Relaxed structures from a DFT study of CH2CHOH adsorbed on Mo(110)

They can include metastable forms and reference structures, such as a clean host or a free molecule. Learned potentials proposed many of the starting structures, and made any amorphous part.

A slab (C2H4Mo64O), relaxed in rev-vdW-DF2 with the first 32 atoms held:
71
Lattice="10.9074 0 0 -3.6358 10.2836 0 0 0 22.5" pbc="T T F"
Mo 0 0 6
Mo 2.727 0 6
Mo 5.454 0 6
Mo 8.181 0 6
Mo -0.909 2.571 6
Mo 1.818 2.571 6
Mo 4.545 2.571 6
Mo 7.272 2.571 6
Mo -1.818 5.142 6
Mo 0.909 5.142 6
Mo 3.636 5.142 6
Mo 6.363 5.142 6
Mo -2.727 7.713 6
Mo 0 7.713 6
Mo 2.727 7.713 6
Mo 5.454 7.713 6
Mo 0.909 1.285 8.226
Mo 3.636 1.285 8.226
Mo 6.363 1.285 8.226
Mo 9.089 1.285 8.226
Mo 0 3.856 8.226
Mo 2.727 3.856 8.226
Mo 5.454 3.856 8.226
Mo 8.181 3.856 8.226
Mo -0.909 6.427 8.226
Mo 1.818 6.427 8.226
Mo 4.545 6.427 8.226
Mo 7.272 6.427 8.226
Mo -1.818 8.998 8.226
Mo 0.909 8.998 8.226
Mo 3.636 8.998 8.226
Mo 6.363 8.998 8.226
Mo 8.193 0.023 10.433
Mo 0.901 5.12 10.442
Mo 0.001 -0.001 10.467
Mo 2.731 0 10.459
Mo -0.908 2.572 10.467
Mo 1.819 2.571 10.466
Mo 4.545 2.57 10.458
Mo 7.269 2.57 10.46
Mo -1.818 5.144 10.462
Mo 3.634 5.142 10.472
Mo 6.352 5.15 10.459
Mo -2.724 7.716 10.453
Mo 0.012 7.711 10.47
Mo 2.735 7.702 10.46
Mo 5.441 7.719 10.483
Mo 1.823 10.277 10.47
Mo 0.909 1.289 12.598
Mo 3.64 1.286 12.604
Mo 6.366 1.28 12.597
Mo 9.078 1.279 12.6
Mo 0.002 3.851 12.602
Mo 2.723 3.85 12.601
Mo 5.447 3.864 12.604
Mo 8.187 3.854 12.592
Mo -0.926 6.436 12.589
Mo 1.825 6.42 12.603
Mo 7.284 6.443 12.606
Mo -1.798 8.988 12.605
Mo 0.89 9.024 12.636
Mo 6.387 9.007 12.593
Mo 4.64 6.368 12.704
Mo 3.616 8.979 12.673
C 2.213 8.007 14.348
H 1.914 6.924 14.603
C 3.654 8.201 14.697
O 4.282 6.889 14.891
H 1.518 8.636 14.948
H 5.206 7.043 15.181
H 3.883 8.858 15.546

A slab (C2H4Mo64O), relaxed in rev-vdW-DF2 with the first 32 atoms held:
71
Lattice="10.9074 0 0 -3.6358 10.2836 0 0 0 22.5" pbc="T T F"
Mo 0 0 6
Mo 2.727 0 6
Mo 5.454 0 6
Mo 8.181 0 6
Mo -0.909 2.571 6
Mo 1.818 2.571 6
Mo 4.545 2.571 6
Mo 7.272 2.571 6
Mo -1.818 5.142 6
Mo 0.909 5.142 6
Mo 3.636 5.142 6
Mo 6.363 5.142 6
Mo -2.727 7.713 6
Mo 0 7.713 6
Mo 2.727 7.713 6
Mo 5.454 7.713 6
Mo 0.909 1.285 8.226
Mo 3.636 1.285 8.226
Mo 6.363 1.285 8.226
Mo 9.089 1.285 8.226
Mo 0 3.856 8.226
Mo 2.727 3.856 8.226
Mo 5.454 3.856 8.226
Mo 8.181 3.856 8.226
Mo -0.909 6.427 8.226
Mo 1.818 6.427 8.226
Mo 4.545 6.427 8.226
Mo 7.272 6.427 8.226
Mo -1.818 8.998 8.226
Mo 0.909 8.998 8.226
Mo 3.636 8.998 8.226
Mo 6.363 8.998 8.226
Mo 9.977 2.55 10.435
Mo 2.747 7.734 10.438
Mo 2.726 0.005 10.453
Mo 5.452 0.005 10.466
Mo 8.181 0.001 10.466
Mo 1.815 2.579 10.461
Mo 4.537 2.581 10.468
Mo 7.268 2.573 10.465
Mo -1.816 5.14 10.476
Mo 0.912 5.143 10.457
Mo 3.629 5.142 10.473
Mo 6.366 5.143 10.464
Mo -2.718 7.704 10.47
Mo 0.003 7.709 10.477
Mo 5.453 7.708 10.461
Mo -3.633 10.282 10.462
Mo 0.924 1.255 12.589
Mo 3.617 1.303 12.601
Mo 6.371 1.291 12.598
Mo 9.075 1.285 12.592
Mo -0.013 3.827 12.569
Mo 5.461 3.87 12.605
Mo 8.182 3.87 12.607
Mo 1.777 6.417 12.63
Mo 4.535 6.431 12.597
Mo 7.282 6.432 12.614
Mo -1.814 9.015 12.617
Mo 0.905 9.035 12.58
Mo 3.634 8.977 12.6
Mo 6.354 8.997 12.597
Mo 2.767 3.838 12.693
Mo -0.935 6.514 12.686
C 1.165 4.788 14.324
H 0.302 4.054 14.559
C 0.731 6.177 14.57
H -0.373 6.231 14.812
O 2.309 4.195 14.988
H 2.945 4.913 15.201
H 1.259 6.786 15.318

A slab (C2H4Mo64O), relaxed in rev-vdW-DF2 with the first 32 atoms held:
71
Lattice="10.9074 0 0 -3.6358 10.2836 0 0 0 22.5" pbc="T T F"
Mo 0 0 6
Mo 2.727 0 6
Mo 5.454 0 6
Mo 8.181 0 6
Mo -0.909 2.571 6
Mo 1.818 2.571 6
Mo 4.545 2.571 6
Mo 7.272 2.571 6
Mo -1.818 5.142 6
Mo 0.909 5.142 6
Mo 3.636 5.142 6
Mo 6.363 5.142 6
Mo -2.727 7.713 6
Mo 0 7.713 6
Mo 2.727 7.713 6
Mo 5.454 7.713 6
Mo 0.909 1.285 8.226
Mo 3.636 1.285 8.226
Mo 6.363 1.285 8.226
Mo 9.089 1.285 8.226
Mo 0 3.856 8.226
Mo 2.727 3.856 8.226
Mo 5.454 3.856 8.226
Mo 8.181 3.856 8.226
Mo -0.909 6.427 8.226
Mo 1.818 6.427 8.226
Mo 4.545 6.427 8.226
Mo 7.272 6.427 8.226
Mo -1.818 8.998 8.226
Mo 0.909 8.998 8.226
Mo 3.636 8.998 8.226
Mo 6.363 8.998 8.226
Mo 0.908 5.136 10.448
Mo 8.165 7.696 10.438
Mo 5.455 0.001 10.464
Mo -0.898 2.567 10.466
Mo 1.823 2.567 10.464
Mo 4.559 2.581 10.452
Mo 7.277 2.57 10.464
Mo -1.812 5.137 10.471
Mo 3.636 5.149 10.456
Mo 6.362 5.139 10.466
Mo -0.009 7.716 10.478
Mo 2.714 7.721 10.468
Mo 5.45 7.718 10.46
Mo -0.904 10.281 10.474
Mo 4.541 10.281 10.455
Mo 7.271 10.281 10.465
Mo 0.875 1.227 12.646
Mo 3.702 1.321 12.597
Mo 6.381 1.278 12.604
Mo 9.087 1.269 12.6
Mo 0.033 3.808 12.62
Mo 2.705 3.898 12.573
Mo 5.476 3.876 12.597
Mo 8.176 3.857 12.6
Mo -0.902 6.39 12.573
Mo 1.814 6.411 12.607
Mo 4.554 6.418 12.596
Mo 7.277 6.445 12.598
Mo 3.607 8.996 12.607
Mo 6.351 8.987 12.59
Mo 0.915 8.941 12.683
Mo -1.791 9.059 12.67
C 2.157 0.097 14.61
C -0.714 9.101 14.583
O 3.132 1.192 14.778
H 0.375 9.276 14.822
H 2.628 2.027 14.908
H -1.074 8.305 15.246
H 1.378 0.188 15.379

A slab (C2H4Mo64O), relaxed in rev-vdW-DF2 with the first 32 atoms held:
71
Lattice="10.9074 0 0 -3.6358 10.2836 0 0 0 22.5" pbc="T T F"
Mo 0 0 6
Mo 2.727 0 6
Mo 5.454 0 6
Mo 8.181 0 6
Mo -0.909 2.571 6
Mo 1.818 2.571 6
Mo 4.545 2.571 6
Mo 7.272 2.571 6
Mo -1.818 5.142 6
Mo 0.909 5.142 6
Mo 3.636 5.142 6
Mo 6.363 5.142 6
Mo -2.727 7.713 6
Mo 0 7.713 6
Mo 2.727 7.713 6
Mo 5.454 7.713 6
Mo 0.909 1.285 8.226
Mo 3.636 1.285 8.226
Mo 6.363 1.285 8.226
Mo 9.089 1.285 8.226
Mo 0 3.856 8.226
Mo 2.727 3.856 8.226
Mo 5.454 3.856 8.226
Mo 8.181 3.856 8.226
Mo -0.909 6.427 8.226
Mo 1.818 6.427 8.226
Mo 4.545 6.427 8.226
Mo 7.272 6.427 8.226
Mo -1.818 8.998 8.226
Mo 0.909 8.998 8.226
Mo 3.636 8.998 8.226
Mo 6.363 8.998 8.226
Mo 7.277 2.564 10.45
Mo 6.348 5.121 10.436
Mo -0.003 0.008 10.457
Mo 2.732 0.003 10.471
Mo 5.457 0.002 10.461
Mo -0.908 2.572 10.458
Mo 1.822 2.573 10.467
Mo 4.548 2.569 10.474
Mo 0.902 5.145 10.457
Mo 3.626 5.141 10.461
Mo 9.076 5.155 10.473
Mo -2.73 7.724 10.473
Mo 0.004 7.71 10.452
Mo 2.725 7.712 10.452
Mo 5.472 7.696 10.484
Mo 4.558 10.276 10.459
Mo 0.919 1.297 12.607
Mo 3.634 1.291 12.614
Mo 6.373 1.285 12.603
Mo 9.103 1.283 12.602
Mo 5.486 3.825 12.582
Mo 0.005 3.851 12.605
Mo 2.713 3.858 12.594
Mo 8.203 3.852 12.591
Mo -0.874 6.433 12.613
Mo 1.806 6.432 12.605
Mo 4.512 6.459 12.613
Mo -1.776 9.007 12.56
Mo 0.916 9.003 12.603
Mo 3.62 8.994 12.587
Mo 7.284 6.389 12.716
Mo 6.32 9.037 12.679
C 5.842 6.151 14.53
H 4.829 6.635 14.711
C 6.948 7.076 14.774
O 6.514 8.468 14.863
H 5.897 5.204 15.084
H 7.262 9.008 15.193
H 7.679 6.84 15.553

A slab (C2H4Mo64O), relaxed in rev-vdW-DF2 with the first 32 atoms held:
71
Lattice="10.9074 0 0 -3.6358 10.2836 0 0 0 22.5" pbc="T T F"
Mo 0 0 6
Mo 2.727 0 6
Mo 5.454 0 6
Mo 8.181 0 6
Mo -0.909 2.571 6
Mo 1.818 2.571 6
Mo 4.545 2.571 6
Mo 7.272 2.571 6
Mo -1.818 5.142 6
Mo 0.909 5.142 6
Mo 3.636 5.142 6
Mo 6.363 5.142 6
Mo -2.727 7.713 6
Mo 0 7.713 6
Mo 2.727 7.713 6
Mo 5.454 7.713 6
Mo 0.909 1.285 8.226
Mo 3.636 1.285 8.226
Mo 6.363 1.285 8.226
Mo 9.089 1.285 8.226
Mo 0 3.856 8.226
Mo 2.727 3.856 8.226
Mo 5.454 3.856 8.226
Mo 8.181 3.856 8.226
Mo -0.909 6.427 8.226
Mo 1.818 6.427 8.226
Mo 4.545 6.427 8.226
Mo 7.272 6.427 8.226
Mo -1.818 8.998 8.226
Mo 0.909 8.998 8.226
Mo 3.636 8.998 8.226
Mo 6.363 8.998 8.226
Mo 1.806 2.546 10.439
Mo 5.464 7.736 10.44
Mo 0 -0.001 10.465
Mo 5.455 0.003 10.461
Mo 4.543 2.572 10.481
Mo 7.264 2.574 10.466
Mo 9.996 2.571 10.46
Mo -1.811 5.142 10.452
Mo 0.916 5.141 10.464
Mo 3.64 5.138 10.457
Mo 6.358 5.148 10.476
Mo -2.724 7.71 10.472
Mo 0.006 7.712 10.463
Mo 2.727 7.712 10.468
Mo -0.908 10.282 10.464
Mo 4.541 10.282 10.462
Mo 0.913 1.27 12.594
Mo 3.648 1.296 12.609
Mo 6.364 1.294 12.613
Mo 9.098 1.274 12.594
Mo 2.703 3.844 12.588
Mo -0.026 3.867 12.595
Mo 8.198 3.863 12.61
Mo 4.511 6.342 12.647
Mo -0.865 6.416 12.606
Mo 1.814 6.448 12.645
Mo 7.302 6.434 12.585
Mo -1.822 9.006 12.598
Mo 0.917 9 12.605
Mo 3.634 8.991 12.597
Mo 6.341 8.985 12.601
Mo 5.55 3.84 12.682
C 3.19 5.374 14.371
C 4.699 5.276 14.529
H 2.749 4.322 14.564
H 4.971 4.181 14.705
H 2.686 6.001 15.128
H 5.458 6.903 15.287
O 5.326 5.978 15.578
